Relaxed surfaces of Cs2Te3 (Pnma)

Miller indices refer to the conventional cell with roughly a = 16.3 Å, b = 11.2 Å, c = 4.8 Å. A slab's termination, or an adsorbate's site, needn't be the most stable one. Unless it was free, the lattice is the bulk crystal's, which may come from another functional.

A (201) slab (24 Cs and 36 Te atoms), relaxed in r2SCAN:
60
Lattice="11.3821 0 0 0 19.1545 0 0 0 28.1905" pbc="T T F"
Te 2.846 18.737 8.269
Te 8.537 14.136 8.475
Te 8.537 1.645 8.842
Te 8.537 11.408 8.843
Te 2.846 16.049 8.842
Te 2.846 6.601 8.922
Cs 0.345 3.692 9.511
Cs 5.346 3.692 9.511
Cs 6.018 8.565 9.657
Cs 11.056 8.565 9.657
Cs 0.397 13.177 10.001
Cs 5.294 13.177 10.001
Cs 6.086 17.963 9.973
Cs 10.988 17.963 9.973
Te 2.846 0.951 10.708
Te 8.537 5.492 10.952
Te 8.537 15.223 11.052
Te 2.846 10.283 11.268
Te 8.537 2.699 11.402
Te 2.846 7.469 11.567
Te 8.537 11.724 12.528
Te 2.846 16.466 12.458
Te 8.537 8.903 12.616
Te 2.846 13.677 12.848
Te 2.846 4 12.935
Te 8.537 18.169 13.091
Cs 0.37 1.148 13.86
Cs 5.321 1.148 13.86
Cs 6.083 5.978 13.9
Cs 10.99 5.978 13.9
Cs 0.392 10.533 14.29
Cs 5.299 10.533 14.29
Cs 6.061 15.364 14.331
Cs 11.012 15.364 14.331
Te 2.846 17.497 15.1
Te 8.537 2.835 15.343
Te 8.537 12.511 15.256
Te 2.846 7.608 15.574
Te 8.537 0.045 15.733
Te 2.846 4.787 15.663
Te 8.537 9.043 16.624
Te 2.846 13.812 16.788
Te 8.537 6.228 16.923
Te 2.846 1.288 17.139
Te 2.846 11.019 17.238
Te 8.537 15.56 17.483
Cs 6.088 3.334 18.19
Cs 10.985 3.334 18.19
Cs 0.395 17.703 18.218
Cs 5.296 17.703 18.218
Cs 0.327 7.947 18.534
Cs 5.364 7.947 18.534
Cs 6.037 12.82 18.679
Cs 11.037 12.82 18.679
Te 8.537 0.462 19.348
Te 2.846 5.104 19.348
Te 8.537 9.911 19.269
Te 2.846 14.866 19.349
Te 2.846 2.376 19.716
Te 8.537 16.929 19.922

A (011) slab (24 Cs and 36 Te atoms), relaxed in r2SCAN:
60
Lattice="12.4445 0 0 0 16.2986 0 0 0 29.0631" pbc="T T F"
Te 10.004 10.303 8.295
Te 3.782 14.145 8.295
Cs 6.499 1.926 8.498
Cs 0.277 6.223 8.498
Cs 6.325 10.218 8.917
Cs 0.103 14.23 8.917
Te 3.227 0.233 9.634
Te 9.449 7.916 9.634
Te 3.101 11.965 9.903
Te 9.324 12.483 9.903
Te 3.107 3.986 9.954
Te 9.329 4.163 9.954
Te 3.026 8.372 10.156
Te 9.249 16.076 10.156
Cs 12.434 2.022 11.092
Cs 6.212 6.127 11.092
Cs 12.21 10.161 11.378
Cs 5.988 14.287 11.378
Te 8.627 2.057 11.676
Te 2.405 6.092 11.676
Te 8.081 10.211 12.796
Te 1.858 14.237 12.796
Cs 4.432 2.032 13.028
Cs 10.654 6.118 13.028
Cs 4.274 10.139 13.422
Cs 10.496 14.309 13.422
Te 1.204 0.222 14.306
Te 7.426 7.927 14.306
Te 1.114 12.065 14.421
Te 7.337 12.383 14.421
Te 1.04 3.916 14.643
Te 7.262 4.233 14.643
Te 0.95 8.371 14.757
Te 7.172 16.077 14.757
Cs 10.325 1.99 15.642
Cs 4.103 6.159 15.642
Cs 10.166 10.181 16.035
Cs 3.944 14.267 16.035
Te 6.518 2.062 16.267
Te 0.296 6.087 16.267
Te 5.972 10.207 17.387
Te 12.194 14.241 17.387
Cs 2.389 2.012 17.685
Cs 8.611 6.138 17.685
Cs 2.165 10.171 17.971
Cs 8.387 14.276 17.971
Te 11.572 0.223 18.907
Te 5.35 7.927 18.907
Te 11.492 12.136 19.109
Te 5.269 12.312 19.109
Te 11.497 3.816 19.16
Te 5.275 4.333 19.16
Te 11.372 8.382 19.429
Te 5.15 16.066 19.429
Cs 8.274 2.069 20.146
Cs 2.051 6.081 20.146
Cs 8.099 10.075 20.565
Cs 1.877 14.373 20.565
Te 4.595 2.154 20.768
Te 10.817 5.996 20.768

A (101) slab (24 Cs and 36 Te atoms), relaxed in r2SCAN:
60
Lattice="11.3821 0 0 0 17.0575 0 0 0 30.6792" pbc="T T F"
Te 2.846 5.724 8.393
Cs 5.873 7.973 8.578
Cs 11.2 7.973 8.578
Te 2.846 15.885 9.445
Te 8.537 0.917 9.539
Cs 0.383 3.013 9.669
Cs 5.308 3.013 9.669
Te 2.846 9.842 9.767
Te 8.537 5.215 10.481
Te 2.846 13.297 10.472
Te 8.537 11.521 10.679
Te 2.846 7.203 10.776
Te 8.537 8.77 11.269
Cs 6.067 15.397 11.272
Cs 11.006 15.397 11.272
Te 2.846 0.648 11.579
Te 8.537 2.649 11.697
Cs 0.378 10.809 12.533
Cs 5.313 10.809 12.533
Te 2.846 4.064 12.946
Te 8.537 13.038 13.029
Cs 6.09 6.276 13.316
Cs 10.984 6.276 13.316
Te 2.846 14.53 14.081
Te 8.537 16.401 14.326
Cs 0.356 1.584 14.52
Cs 5.335 1.584 14.52
Te 2.846 8.292 14.459
Te 2.846 11.95 15.204
Te 2.846 5.605 15.294
Te 8.537 9.968 15.385
Te 8.537 3.624 15.475
Te 8.537 7.282 16.221
Cs 6.047 13.989 16.159
Cs 11.026 13.989 16.159
Te 2.846 16.23 16.353
Te 8.537 1.044 16.598
Cs 0.399 9.298 17.363
Cs 5.293 9.298 17.363
Te 2.846 2.535 17.651
Te 8.537 11.51 17.734
Cs 6.069 4.765 18.146
Cs 11.004 4.765 18.146
Te 2.846 12.925 18.982
Te 8.537 14.925 19.1
Cs 0.376 0.176 19.408
Cs 5.315 0.176 19.408
Te 2.846 6.803 19.411
Te 8.537 8.37 19.904
Te 2.846 4.052 20
Te 8.537 2.277 20.208
Te 2.846 10.359 20.198
Te 8.537 5.732 20.912
Cs 6.074 12.56 21.011
Cs 10.999 12.56 21.011
Te 2.846 14.656 21.141
Te 8.537 16.746 21.234
Cs 0.182 7.6 22.101
Cs 5.509 7.6 22.101
Te 8.537 9.849 22.286

A (001) slab (24 Cs and 36 Te atoms), relaxed in r2SCAN:
60
Lattice="11.3821 0 0 0 16.2986 0 0 0 31.8756" pbc="T T F"
Cs 0.201 1.813 8.232
Cs 5.49 1.813 8.232
Te 8.537 4.01 8.68
Te 8.537 15.995 8.835
Te 2.846 14.154 9.118
Te 8.537 1.909 10.542
Te 2.846 0.265 10.57
Cs 6.039 6.285 10.584
Cs 11.034 6.285 10.584
Te 2.846 3.94 10.806
Te 2.846 11.977 10.839
Te 2.846 8.364 11.083
Cs 6.005 14.205 11.179
Cs 11.068 14.205 11.179
Te 8.537 10.396 11.7
Te 2.846 6.066 12.672
Te 8.537 7.979 13.103
Cs 0.415 2.088 13.216
Cs 5.276 2.088 13.216
Te 8.537 4.274 13.447
Cs 0.449 10.177 13.537
Cs 5.242 10.177 13.537
Te 8.537 12.504 13.522
Te 8.537 16.123 13.72
Te 2.846 14.237 14.021
Te 8.537 2.155 15.301
Te 2.846 0.244 15.657
Cs 6.028 6.189 15.678
Cs 11.045 6.189 15.678
Te 2.846 12.077 15.814
Te 2.846 3.927 16.062
Te 2.846 8.393 16.219
Cs 6.028 14.339 16.197
Cs 11.045 14.339 16.197
Te 8.537 10.304 16.575
Te 2.846 6.088 17.855
Te 8.537 7.974 18.156
Cs 0.449 2.028 18.339
Cs 5.242 2.028 18.339
Te 8.537 4.354 18.354
Te 8.537 12.424 18.429
Cs 0.415 10.237 18.66
Cs 5.276 10.237 18.66
Te 8.537 16.129 18.773
Te 2.846 14.215 19.203
Te 8.537 2.247 20.175
Cs 6.005 6.056 20.696
Cs 11.068 6.056 20.696
Te 2.846 0.215 20.793
Te 2.846 3.827 21.037
Te 2.846 12.089 21.07
Te 2.846 8.414 21.305
Te 8.537 10.058 21.334
Cs 6.039 14.434 21.291
Cs 11.034 14.434 21.291
Te 2.846 6.004 22.757
Te 8.537 7.846 23.041
Te 8.537 12.159 23.195
Cs 0.201 9.962 23.644
Cs 5.49 9.962 23.644
